Relaxed structures from a DFT study of Mo((CH3)3CN)2(N(CH3)2)2 adsorbed on Mo(110) precovered with 3.4 N(CH3)2 per nm²

They can include metastable forms and reference structures, such as a clean host or a free molecule. Learned potentials proposed many of the starting structures, and made any amorphous part.

A slab (C12H36Mo100N6), relaxed in rev-vdW-DF2 with the first 50 atoms held:
154
Lattice="13.6343 0 0 -4.5448 12.8545 0 0 0 25" pbc="T T F"
Mo 0 0 6
Mo 2.727 0 6
Mo 5.454 0 6
Mo 8.181 0 6
Mo 10.907 0 6
Mo -0.909 2.571 6
Mo 1.818 2.571 6
Mo 4.545 2.571 6
Mo 7.272 2.571 6
Mo 9.998 2.571 6
Mo -1.818 5.142 6
Mo 0.909 5.142 6
Mo 3.636 5.142 6
Mo 6.363 5.142 6
Mo 9.089 5.142 6
Mo -2.727 7.713 6
Mo 0 7.713 6
Mo 2.727 7.713 6
Mo 5.454 7.713 6
Mo 8.181 7.713 6
Mo -3.636 10.284 6
Mo -0.909 10.284 6
Mo 1.818 10.284 6
Mo 4.545 10.284 6
Mo 7.272 10.284 6
Mo 0.909 1.286 8.226
Mo 3.636 1.286 8.226
Mo 6.363 1.286 8.226
Mo 9.089 1.286 8.226
Mo 11.816 1.286 8.226
Mo 0 3.856 8.226
Mo 2.727 3.856 8.226
Mo 5.454 3.856 8.226
Mo 8.181 3.856 8.226
Mo 10.907 3.856 8.226
Mo -0.909 6.427 8.226
Mo 1.818 6.427 8.226
Mo 4.545 6.427 8.226
Mo 7.272 6.427 8.226
Mo 9.999 6.427 8.226
Mo -1.818 8.998 8.226
Mo 0.909 8.998 8.226
Mo 3.636 8.998 8.226
Mo 6.363 8.998 8.226
Mo 9.089 8.998 8.226
Mo -2.727 11.569 8.226
Mo 0 11.569 8.226
Mo 2.727 11.569 8.226
Mo 5.454 11.569 8.226
Mo 8.181 11.569 8.226
Mo -0.004 0.015 10.434
Mo 5.447 0.005 10.445
Mo 4.548 2.572 10.44
Mo 0.913 5.144 10.443
Mo 5.476 7.699 10.447
Mo 8.177 7.713 10.445
Mo 4.55 10.281 10.432
Mo 2.74 0.001 10.458
Mo 8.186 0 10.453
Mo 10.908 0.005 10.46
Mo 1.809 2.58 10.452
Mo 7.301 2.559 10.47
Mo 9.961 2.589 10.496
Mo 12.709 2.584 10.456
Mo -1.813 5.129 10.471
Mo 6.389 5.138 10.481
Mo 9.081 5.147 10.473
Mo 3.629 5.154 10.456
Mo 0.013 7.69 10.45
Mo 2.728 7.705 10.468
Mo 10.893 7.716 10.455
Mo -0.899 10.274 10.46
Mo 1.802 10.288 10.454
Mo 7.286 10.277 10.463
Mo 9.98 10.294 10.456
Mo 5.426 3.84 12.534
Mo 9.977 6.451 12.543
Mo -1.846 9.001 12.545
Mo 3.659 9.027 12.53
Mo -2.717 11.586 12.544
Mo 2.761 11.575 12.541
Mo 11.817 1.235 12.555
Mo 0.896 1.265 12.571
Mo 3.635 1.257 12.59
Mo 6.326 1.282 12.551
Mo -0.01 3.828 12.649
Mo 2.688 3.821 12.553
Mo -0.858 6.46 12.553
Mo 6.354 8.965 12.551
Mo 5.442 11.589 12.575
Mo 9.11 1.294 12.707
Mo 10.963 3.912 12.692
Mo 4.515 6.353 12.69
Mo 7.218 6.393 12.679
Mo 1.848 6.499 12.681
Mo 0.96 9.049 12.676
Mo 9.117 9.051 12.681
Mo -0.039 11.531 12.686
Mo 8.113 11.527 12.69
Mo 8.211 3.845 12.895
N 0.505 10.303 14.448
N 8.416 2.283 14.513
N -1.208 3.948 14.468
N 7.756 5.348 14.508
N 3.168 6.381 14.46
N 8.548 10.27 14.453
H 6.322 1.636 14.626
H -1.362 6.092 14.706
H 9.763 6.119 14.719
H 6.585 9.393 14.732
H 2.476 11.133 14.748
H 3.063 4.244 14.756
H 3.333 8.489 14.815
H -1.412 9.401 14.806
H -3.169 11.152 14.838
H 12.506 1.852 14.92
H 5.85 4.507 14.957
H 10.277 3.068 15.127
C 7.27 1.703 15.224
C -1.157 5.164 15.291
C 3.038 5.2 15.325
C 8.841 5.921 15.312
C 7.431 9.836 15.305
C 1.569 10.826 15.316
C -0.934 2.831 15.396
C 6.659 5.077 15.449
C 3.214 7.536 15.369
C -0.557 9.843 15.357
C 9.594 10.734 15.379
C 9.447 2.487 15.544
H 7.511 0.698 15.614
H 0.124 2.835 15.722
H -0.175 5.279 15.787
H 6.22 6.02 15.835
H 8.533 6.878 15.776
H 9.839 1.52 15.917
H 2.091 5.228 15.897
H 6.998 10.686 15.867
H 1.214 11.705 15.887
H 3.874 5.136 16.05
H 2.281 7.619 15.962
H -0.173 9.063 16.043
H 7.763 9.065 16.028
H 9.969 9.904 16.012
H 1.918 10.06 16.037
H -0.961 10.679 15.962
H 9.204 11.533 16.039
H 6.964 2.34 16.076
H 11.695 5.146 16.078
H 9.159 5.23 16.117
H 4.068 7.452 16.071
H 12.067 2.904 16.303
H 7.02 4.491 16.318
H 9.025 3.037 16.41

A slab (C12H36Mo100N6), relaxed in rev-vdW-DF2 with the first 50 atoms held:
154
Lattice="13.6343 0 0 -4.5448 12.8545 0 0 0 25" pbc="T T F"
Mo 0 0 6
Mo 2.727 0 6
Mo 5.454 0 6
Mo 8.181 0 6
Mo 10.907 0 6
Mo -0.909 2.571 6
Mo 1.818 2.571 6
Mo 4.545 2.571 6
Mo 7.272 2.571 6
Mo 9.998 2.571 6
Mo -1.818 5.142 6
Mo 0.909 5.142 6
Mo 3.636 5.142 6
Mo 6.363 5.142 6
Mo 9.089 5.142 6
Mo -2.727 7.713 6
Mo 0 7.713 6
Mo 2.727 7.713 6
Mo 5.454 7.713 6
Mo 8.181 7.713 6
Mo -3.636 10.284 6
Mo -0.909 10.284 6
Mo 1.818 10.284 6
Mo 4.545 10.284 6
Mo 7.272 10.284 6
Mo 0.909 1.286 8.226
Mo 3.636 1.286 8.226
Mo 6.363 1.286 8.226
Mo 9.089 1.286 8.226
Mo 11.816 1.286 8.226
Mo 0 3.856 8.226
Mo 2.727 3.856 8.226
Mo 5.454 3.856 8.226
Mo 8.181 3.856 8.226
Mo 10.907 3.856 8.226
Mo -0.909 6.427 8.226
Mo 1.818 6.427 8.226
Mo 4.545 6.427 8.226
Mo 7.272 6.427 8.226
Mo 9.999 6.427 8.226
Mo -1.818 8.998 8.226
Mo 0.909 8.998 8.226
Mo 3.636 8.998 8.226
Mo 6.363 8.998 8.226
Mo 9.089 8.998 8.226
Mo -2.727 11.569 8.226
Mo 0 11.569 8.226
Mo 2.727 11.569 8.226
Mo 5.454 11.569 8.226
Mo 8.181 11.569 8.226
Mo 5.456 0.003 10.433
Mo 1.801 2.579 10.447
Mo 4.536 2.584 10.447
Mo 9.98 2.59 10.447
Mo 3.648 5.123 10.445
Mo 9.096 5.14 10.439
Mo 8.185 7.713 10.448
Mo 4.542 10.279 10.444
Mo 2.713 0.008 10.455
Mo 10.896 0.009 10.458
Mo -0.896 2.565 10.456
Mo 7.269 2.583 10.473
Mo -1.807 5.137 10.477
Mo 0.896 5.148 10.461
Mo 6.354 5.136 10.473
Mo -2.715 7.704 10.462
Mo -0.02 7.731 10.475
Mo 2.729 7.71 10.472
Mo 5.44 7.721 10.462
Mo -3.619 10.253 10.457
Mo -0.912 10.277 10.476
Mo 1.834 10.271 10.46
Mo 7.264 10.287 10.46
Mo -4.53 12.839 10.457
Mo 3.651 12.848 10.457
Mo 3.651 1.33 12.538
Mo 6.357 1.274 12.53
Mo 11.833 1.279 12.531
Mo 1.811 6.422 12.527
Mo 7.308 6.459 12.533
Mo 2.728 11.515 12.547
Mo 0.004 11.605 12.532
Mo 10.824 3.848 12.566
Mo 2.75 3.869 12.571
Mo 9.995 6.446 12.573
Mo 6.374 9.044 12.552
Mo 9.158 9.007 12.598
Mo 8.183 11.55 12.555
Mo 9.027 1.232 12.681
Mo 0.852 1.272 12.692
Mo 0.031 3.812 12.673
Mo 8.159 3.786 12.694
Mo 5.465 3.96 12.711
Mo -0.937 6.302 12.695
Mo 4.583 6.481 12.695
Mo 0.877 8.938 12.696
Mo 3.602 8.976 12.679
Mo -1.8 9.068 12.708
Mo -2.69 11.642 12.692
Mo 5.489 11.619 12.673
N 1.434 0.067 14.461
N 6.816 3.863 14.457
N -0.578 4.852 14.474
N 4.196 7.816 14.458
N -0.443 9.189 14.465
N 4.941 12.838 14.451
H 10.933 4.385 14.649
H -0.203 11.353 14.649
H 3.409 0.907 14.737
H 6.248 8.481 14.691
H 11.401 0.888 14.802
H 6.606 1.746 14.773
H 7.049 5.973 14.785
H 2.967 12.015 14.751
H 2.194 7.227 14.87
H 8.627 12.001 14.85
H 1.465 5.199 14.966
H -0.689 7.142 14.978
C 11.876 4.452 15.249
C 2.492 0.637 15.308
C 6.717 2.694 15.341
C 6.915 5.027 15.349
C 5.318 8.291 15.278
C -0.338 10.422 15.251
C 3.873 12.322 15.319
C 10.548 0.447 15.356
C 3.122 7.49 15.408
C -4.164 12.478 15.387
C 0.521 4.919 15.457
C -0.593 8.123 15.466
H 2.14 1.551 15.822
H 12.036 3.481 15.756
H 5.056 9.224 15.811
H 0.675 3.931 15.933
H 0.533 10.377 15.936
H -1.253 10.589 15.851
H 4.221 11.444 15.897
H 8.073 0.238 16.037
H -0.035 0.474 15.965
H 10.164 1.229 16.041
H 7.628 2.584 15.964
H 5.837 2.778 16.009
H 7.784 4.93 16.028
H 5.997 5.144 15.959
H 11.63 5.213 16.019
H 5.615 7.534 16.031
H 6.41 12.47 15.965
H 3.409 6.642 16.061
H 0.279 8.091 16.15
H -1.502 8.29 16.077
H 2.883 8.361 16.052
H -3.767 11.729 16.1
H -1.718 12.768 16.079
H 0.299 5.649 16.26

A slab (C12H36Mo100N6), relaxed in rev-vdW-DF2 with the first 50 atoms held:
154
Lattice="13.6343 0 0 -4.5448 12.8545 0 0 0 25" pbc="T T F"
Mo 0 0 6
Mo 2.727 0 6
Mo 5.454 0 6
Mo 8.181 0 6
Mo 10.907 0 6
Mo -0.909 2.571 6
Mo 1.818 2.571 6
Mo 4.545 2.571 6
Mo 7.272 2.571 6
Mo 9.998 2.571 6
Mo -1.818 5.142 6
Mo 0.909 5.142 6
Mo 3.636 5.142 6
Mo 6.363 5.142 6
Mo 9.089 5.142 6
Mo -2.727 7.713 6
Mo 0 7.713 6
Mo 2.727 7.713 6
Mo 5.454 7.713 6
Mo 8.181 7.713 6
Mo -3.636 10.284 6
Mo -0.909 10.284 6
Mo 1.818 10.284 6
Mo 4.545 10.284 6
Mo 7.272 10.284 6
Mo 0.909 1.286 8.226
Mo 3.636 1.286 8.226
Mo 6.363 1.286 8.226
Mo 9.089 1.286 8.226
Mo 11.816 1.286 8.226
Mo 0 3.856 8.226
Mo 2.727 3.856 8.226
Mo 5.454 3.856 8.226
Mo 8.181 3.856 8.226
Mo 10.907 3.856 8.226
Mo -0.909 6.427 8.226
Mo 1.818 6.427 8.226
Mo 4.545 6.427 8.226
Mo 7.272 6.427 8.226
Mo 9.999 6.427 8.226
Mo -1.818 8.998 8.226
Mo 0.909 8.998 8.226
Mo 3.636 8.998 8.226
Mo 6.363 8.998 8.226
Mo 9.089 8.998 8.226
Mo -2.727 11.569 8.226
Mo 0 11.569 8.226
Mo 2.727 11.569 8.226
Mo 5.454 11.569 8.226
Mo 8.181 11.569 8.226
Mo 8.184 0.003 10.432
Mo 1.809 2.574 10.428
Mo 0.918 5.14 10.439
Mo 2.709 7.723 10.442
Mo -1.82 12.842 10.446
Mo 6.371 12.849 10.44
Mo 9.073 12.851 10.444
Mo 5.454 0.002 10.451
Mo 4.522 2.585 10.469
Mo 7.243 2.6 10.472
Mo 10.008 2.58 10.474
Mo 12.708 2.575 10.461
Mo 3.664 5.119 10.475
Mo 6.383 5.13 10.456
Mo 9.112 5.142 10.458
Mo -1.821 5.152 10.451
Mo -0.026 7.739 10.478
Mo 5.438 7.721 10.463
Mo 8.17 7.724 10.459
Mo 10.888 7.73 10.478
Mo -3.611 10.257 10.48
Mo -0.882 10.268 10.473
Mo 1.838 10.268 10.45
Mo 4.557 10.273 10.463
Mo 7.282 10.265 10.453
Mo 0.895 1.281 12.545
Mo 9.062 1.273 12.535
Mo 0.038 3.855 12.545
Mo -0.919 6.409 12.549
Mo 4.539 6.425 12.531
Mo 7.253 6.439 12.537
Mo 5.476 11.604 12.548
Mo 3.625 1.278 12.553
Mo 6.353 1.265 12.551
Mo 1.827 6.445 12.553
Mo 10.026 6.391 12.563
Mo -2.717 11.577 12.561
Mo 0.008 11.563 12.562
Mo 2.738 11.559 12.556
Mo 8.187 11.592 12.566
Mo 11.883 1.341 12.696
Mo 8.165 3.8 12.681
Mo 10.849 3.817 12.708
Mo 2.724 3.873 12.67
Mo 0.924 8.95 12.694
Mo 6.363 8.971 12.697
Mo 3.658 9.073 12.709
Mo 9.069 9.052 12.688
Mo 5.432 3.88 12.896
Mo -1.829 9.002 12.9
N 11.469 2.603 14.459
N 3.81 3.661 14.523
N 6.98 3.908 14.508
N 10.233 8.932 14.513
N -0.255 9.036 14.514
N 5.035 9.162 14.457
H 4.042 1.51 14.674
H -0.222 3.547 14.706
H 7.196 6.047 14.744
H 5.011 11.323 14.683
H 10.258 6.782 14.763
H -0.292 11.175 14.783
H 9.585 1.689 14.875
H 6.783 1.818 14.939
H -0.346 6.934 14.924
H 5.096 7.083 14.882
H 3.538 5.705 15.042
H -3.309 11.027 14.955
C 3.646 2.39 15.243
C -1.055 3.091 15.29
C 7.171 5.106 15.337
C 10.059 7.722 15.33
C -0.085 10.237 15.346
C 5.06 10.381 15.278
C 10.461 2.105 15.406
C -0.102 7.889 15.427
C 5.058 8.046 15.415
C -3.557 10.066 15.443
H 2.589 2.207 15.507
C 6.962 2.782 15.453
C 3.517 4.713 15.513
H 9.033 7.666 15.739
H 0.943 10.299 15.749
H 0.941 7.806 15.794
H 9.033 10.145 15.803
H -0.593 2.267 15.869
H 2.507 4.574 15.947
H 8.132 5.051 15.885
H 4.175 10.43 15.944
H 5.977 10.425 15.896
H 10.884 1.301 16.039
H 7.921 2.694 15.993
H 12.228 3.872 15.993
H 10.1 2.918 16.067
H 6.353 5.229 16.073
H 4.157 8.06 16.061
H 5.955 8.097 16.066
H 4.239 2.372 16.179
H 6.17 2.926 16.211
H 10.772 7.699 16.177
H -0.796 10.245 16.195
H 4.246 4.686 16.349
H -0.767 7.996 16.306
H -2.898 9.943 16.324

A slab (C12H36Mo100N6), relaxed in rev-vdW-DF2 with the first 50 atoms held:
154
Lattice="13.6343 0 0 -4.5448 12.8545 0 0 0 25" pbc="T T F"
Mo 0 0 6
Mo 2.727 0 6
Mo 5.454 0 6
Mo 8.181 0 6
Mo 10.907 0 6
Mo -0.909 2.571 6
Mo 1.818 2.571 6
Mo 4.545 2.571 6
Mo 7.272 2.571 6
Mo 9.998 2.571 6
Mo -1.818 5.142 6
Mo 0.909 5.142 6
Mo 3.636 5.142 6
Mo 6.363 5.142 6
Mo 9.089 5.142 6
Mo -2.727 7.713 6
Mo 0 7.713 6
Mo 2.727 7.713 6
Mo 5.454 7.713 6
Mo 8.181 7.713 6
Mo -3.636 10.284 6
Mo -0.909 10.284 6
Mo 1.818 10.284 6
Mo 4.545 10.284 6
Mo 7.272 10.284 6
Mo 0.909 1.286 8.226
Mo 3.636 1.286 8.226
Mo 6.363 1.286 8.226
Mo 9.089 1.286 8.226
Mo 11.816 1.286 8.226
Mo 0 3.856 8.226
Mo 2.727 3.856 8.226
Mo 5.454 3.856 8.226
Mo 8.181 3.856 8.226
Mo 10.907 3.856 8.226
Mo -0.909 6.427 8.226
Mo 1.818 6.427 8.226
Mo 4.545 6.427 8.226
Mo 7.272 6.427 8.226
Mo 9.999 6.427 8.226
Mo -1.818 8.998 8.226
Mo 0.909 8.998 8.226
Mo 3.636 8.998 8.226
Mo 6.363 8.998 8.226
Mo 9.089 8.998 8.226
Mo -2.727 11.569 8.226
Mo 0 11.569 8.226
Mo 2.727 11.569 8.226
Mo 5.454 11.569 8.226
Mo 8.181 11.569 8.226
Mo 2.735 0.002 10.434
Mo 5.455 0.005 10.444
Mo 1.81 2.574 10.45
Mo 4.536 2.581 10.45
Mo 9.978 2.587 10.448
Mo 12.723 2.566 10.441
Mo 3.65 5.119 10.446
Mo 9.094 5.138 10.439
Mo -2.716 7.702 10.446
Mo 8.182 7.715 10.446
Mo 4.543 10.281 10.444
Mo 7.267 2.58 10.474
Mo -1.806 5.138 10.469
Mo 0.898 5.149 10.463
Mo 6.358 5.139 10.473
Mo -0.016 7.732 10.47
Mo 2.73 7.712 10.475
Mo 5.438 7.718 10.463
Mo -0.906 10.286 10.475
Mo 1.833 10.277 10.466
Mo 7.254 10.289 10.457
Mo 10 10.274 10.476
Mo -4.534 12.837 10.455
Mo 3.653 12.849 10.463
Mo 6.358 12.85 10.47
Mo 6.35 1.274 12.541
Mo 11.839 1.303 12.53
Mo 1.817 6.418 12.525
Mo 7.293 6.442 12.539
Mo 6.367 9.059 12.54
Mo 2.734 11.517 12.54
Mo 0.912 1.332 12.559
Mo 3.629 1.308 12.573
Mo 10.827 3.848 12.566
Mo 2.776 3.859 12.586
Mo 9.998 6.432 12.564
Mo 9.134 8.969 12.564
Mo -0.044 11.615 12.553
Mo 9.027 1.23 12.685
Mo 0.015 3.844 12.654
Mo 8.157 3.787 12.699
Mo 5.456 3.943 12.713
Mo -0.938 6.318 12.691
Mo 4.593 6.49 12.698
Mo -1.769 9.019 12.692
Mo 0.883 8.956 12.694
Mo 3.596 8.981 12.682
Mo -2.765 11.545 12.669
Mo 5.519 11.62 12.687
Mo 8.216 11.625 12.686
N 6.814 3.859 14.459
N -0.567 4.88 14.47
N 4.212 7.825 14.459
N -0.44 9.226 14.469
N -4.078 11.568 14.459
N 4.965 12.836 14.457
H -0.369 11.419 14.624
H 10.949 4.415 14.655
H 6.262 8.499 14.68
H 0.561 0.834 14.816
H 11.44 0.855 14.799
H 6.612 1.743 14.781
H 7.035 5.973 14.78
H 9.452 9.43 14.765
H 2.998 12.005 14.758
H 1.482 5.221 14.944
H 2.216 7.23 14.88
H -0.611 7.185 15.018
C -0.313 10.477 15.227
C 6.726 2.692 15.347
C 11.892 4.481 15.254
C 6.902 5.027 15.346
C 5.336 8.306 15.272
C 9.463 10.387 15.331
C 3.898 12.322 15.328
C 10.577 0.436 15.359
C 0.543 4.939 15.442
C 3.145 7.493 15.415
C -3.975 12.723 15.365
C -0.527 8.173 15.493
H 12.054 3.511 15.761
H 5.073 9.238 15.807
H 0.64 10.505 15.79
H 0.703 3.947 15.908
H 8.543 10.423 15.947
H -1.147 10.594 15.948
H 4.249 11.45 15.912
H 8.094 0.242 16.04
H 10.208 1.229 16.04
H 7.642 2.587 15.962
H 5.85 2.774 16.02
H 7.769 4.937 16.031
H 5.98 5.142 15.951
H 11.652 5.244 16.024
H 5.64 7.55 16.024
H -3.3 10.316 16.013
H 6.425 12.455 15.972
H -3.039 12.68 15.954
H 3.438 6.643 16.064
H -1.419 8.326 16.131
H 2.908 8.361 16.064
H 8.807 12.761 16.071
H 0.365 8.177 16.151
H 0.329 5.662 16.254

A slab (C24H66Mo101N10), relaxed in rev-vdW-DF2 with the first 50 atoms held:
201
Lattice="13.6343 0 0 -4.5448 12.8545 0 0 0 30" pbc="T T F"
Mo 0 0 6
Mo 2.727 0 6
Mo 5.454 0 6
Mo 8.181 0 6
Mo 10.907 0 6
Mo -0.909 2.571 6
Mo 1.818 2.571 6
Mo 4.545 2.571 6
Mo 7.272 2.571 6
Mo 9.998 2.571 6
Mo -1.818 5.142 6
Mo 0.909 5.142 6
Mo 3.636 5.142 6
Mo 6.363 5.142 6
Mo 9.089 5.142 6
Mo -2.727 7.713 6
Mo 0 7.713 6
Mo 2.727 7.713 6
Mo 5.454 7.713 6
Mo 8.181 7.713 6
Mo -3.636 10.284 6
Mo -0.909 10.284 6
Mo 1.818 10.284 6
Mo 4.545 10.284 6
Mo 7.272 10.284 6
Mo 0.909 1.286 8.226
Mo 3.636 1.286 8.226
Mo 6.363 1.286 8.226
Mo 9.089 1.286 8.226
Mo 11.816 1.286 8.226
Mo 0 3.856 8.226
Mo 2.727 3.856 8.226
Mo 5.454 3.856 8.226
Mo 8.181 3.856 8.226
Mo 10.907 3.856 8.226
Mo -0.909 6.427 8.226
Mo 1.818 6.427 8.226
Mo 4.545 6.427 8.226
Mo 7.272 6.427 8.226
Mo 9.999 6.427 8.226
Mo -1.818 8.998 8.226
Mo 0.909 8.998 8.226
Mo 3.636 8.998 8.226
Mo 6.363 8.998 8.226
Mo 9.089 8.998 8.226
Mo -2.727 11.569 8.226
Mo 0 11.569 8.226
Mo 2.727 11.569 8.226
Mo 5.454 11.569 8.226
Mo 8.181 11.569 8.226
Mo 10.889 0.025 10.44
Mo -0.903 2.557 10.419
Mo 1.837 2.574 10.424
Mo 9.987 2.583 10.427
Mo 0.909 5.137 10.449
Mo 6.372 5.115 10.444
Mo 11.802 5.165 10.445
Mo 2.712 7.722 10.447
Mo 1.802 10.26 10.423
Mo 4.53 10.295 10.433
Mo 0.916 12.829 10.445
Mo 2.715 0.015 10.459
Mo 7.29 2.543 10.471
Mo 4.579 2.551 10.486
Mo 3.616 5.155 10.466
Mo 9.043 5.174 10.481
Mo -2.708 7.7 10.47
Mo 0.019 7.708 10.478
Mo 5.492 7.697 10.455
Mo 8.195 7.705 10.45
Mo -3.619 10.276 10.458
Mo -0.931 10.293 10.48
Mo 7.233 10.306 10.475
Mo -4.529 12.839 10.45
Mo 3.631 12.843 10.463
Mo 10.922 3.85 12.45
Mo 0.011 3.824 12.495
Mo 4.604 6.396 12.513
Mo 3.664 9.012 12.52
Mo 9.112 8.997 12.525
Mo 0.057 11.598 12.549
Mo 8.155 11.551 12.531
Mo 11.823 1.239 12.563
Mo 0.879 1.282 12.592
Mo 3.664 1.281 12.555
Mo 9.122 1.265 12.607
Mo 5.437 3.848 12.593
Mo 2.74 3.88 12.637
Mo 8.139 3.857 12.588
Mo 6.373 9.002 12.563
Mo -0.974 6.41 12.662
Mo 10.032 6.472 12.704
Mo 0.908 8.994 12.651
Mo -1.759 9.098 12.673
Mo 2.743 11.618 12.656
Mo 1.79 6.404 12.786
Mo -2.772 11.626 12.819
Mo 7.272 6.428 12.889
Mo 6.395 1.216 13.092
Mo 5.377 11.528 13.062
H 9.365 3.695 14.362
N 2.006 4.878 14.438
N 1.713 7.965 14.395
H 3.868 8.165 14.373
N 1.334 0.396 14.476
H -0.109 4.414 14.465
N 11.404 6.213 14.529
N -2.24 10.3 14.469
H 11.396 2.161 14.622
H 11.425 4.075 14.645
H 3.43 0.799 14.685
N 9.338 1.587 14.761
H -0.326 11.19 14.815
H 7.774 3.006 14.926
N 7.129 6.483 14.903
H 9.527 9.333 14.851
C 8.859 2.936 15.043
C 2.949 8.477 14.969
N 5.3 11.538 15.013
Mo 3.51 12.698 14.973
H 8.442 12.735 14.986
N 6.588 1.259 15.054
C 0.804 4.401 15.112
H 3.973 5.205 15.088
H 9.185 6.313 15.144
H -0.022 7.056 15.085
H -1.918 8.206 15.117
H 6.981 9.28 15.07
H 2.958 9.565 15.116
H 7.855 10.82 15.066
H 11.063 0.47 15.171
C 2.451 0.999 15.188
C 10.718 1.499 15.236
H 4.418 2.896 15.157
H 5.928 3.841 15.227
H 5.07 6.795 15.153
H 2.328 2.088 15.327
C 11.33 4.97 15.292
C -3.376 10.004 15.344
C 0.22 0.39 15.428
C -1.192 10.77 15.365
H 0.935 3.394 15.546
C 2.973 5.097 15.512
C 0.777 7.683 15.481
C -2.211 7.254 15.564
H 9.748 10.924 15.643
H -0.093 1.42 15.695
C 5.967 6.591 15.75
C 7.237 10.162 15.689
H 1.339 10.586 15.714
C 5.266 3.163 15.803
C 8.287 6.421 15.759
H 10.395 4.901 15.868
H 0.518 5.08 15.937
H 3.172 8.003 15.942
H 0.337 8.593 15.913
H -1.483 4.894 16.03
H 4.984 9.016 16.048
H -0.815 9.948 15.999
H -1.574 11.546 16.049
H 9.143 3.271 16.055
H 2.73 5.991 16.111
H 10.452 7.364 16.063
H 4.641 0.239 16.238
H 2.562 0.558 16.195
C 6.019 1.927 16.247
H 2.97 4.24 16.208
C 5.994 10.894 16.157
H 10.823 1.863 16.28
H 5.802 5.672 16.343
H 1.276 7.15 16.313
H -3.05 9.496 16.272
H -1.487 7.003 16.363
H 8.371 7.335 16.386
H -4.04 12.741 16.376
H 8.223 5.559 16.459
H 6.1 7.412 16.476
H 7.832 9.811 16.55
H 4.899 3.712 16.682
C 1.681 10.827 16.725
N 2.75 11.794 16.674
C 5.107 9.811 16.784
C 5.033 0.967 16.95
H 7.356 12.432 16.946
H 7.375 3.423 17.149
H 4.124 10.182 17.059
H 2.011 9.884 17.218
C 6.437 11.909 17.236
H 7.93 1.745 17.349
C 7.045 2.39 17.319
H 0.817 11.194 17.318
H 4.199 1.544 17.381
H 5.669 12.666 17.426
H 5.607 9.386 17.669
H 5.508 0.421 17.767
C 3.165 12.085 18.034
H 3.945 12.851 18.083
H 6.641 11.38 18.18
H 6.569 2.364 18.311
H 3.549 11.183 18.556
H 2.314 12.444 18.65
